Relaxed surfaces of NaInP2Se6 (P-31c)

Miller indices refer to the conventional cell with roughly a = 6.7 Å, c = 14.0 Å. A slab's termination, or an adsorbate's site, needn't be the most stable one. Unless it was free, the lattice is the bulk crystal's, which may come from another functional.

A (0001) slab (2 In, 2 Na, 4 P and 12 Se atoms), relaxed in r2SCAN:
20
Lattice="6.6172 0 0 -3.3086 5.7307 0 0 0 25.4155" pbc="T T F"
Se 4.49 0.178 7.415
Se 1.218 1.753 7.415
Se 4.218 3.8 7.415
P 3.309 1.91 8.064
In 0 0 9.2
Na 0 3.82 9.193
P 3.309 1.91 10.325
Se 2.134 0.174 10.981
Se 5.399 1.761 10.981
Se 2.392 3.796 10.981
Se 0.916 1.935 14.435
Se -2.091 3.97 14.435
Se 1.175 5.557 14.435
P 0 3.82 15.09
In 0 0 16.216
Na 3.309 1.91 16.223
P 0 3.82 17.351
Se -0.909 1.931 18.001
Se 2.091 3.978 18.001
Se -1.182 5.552 18.001
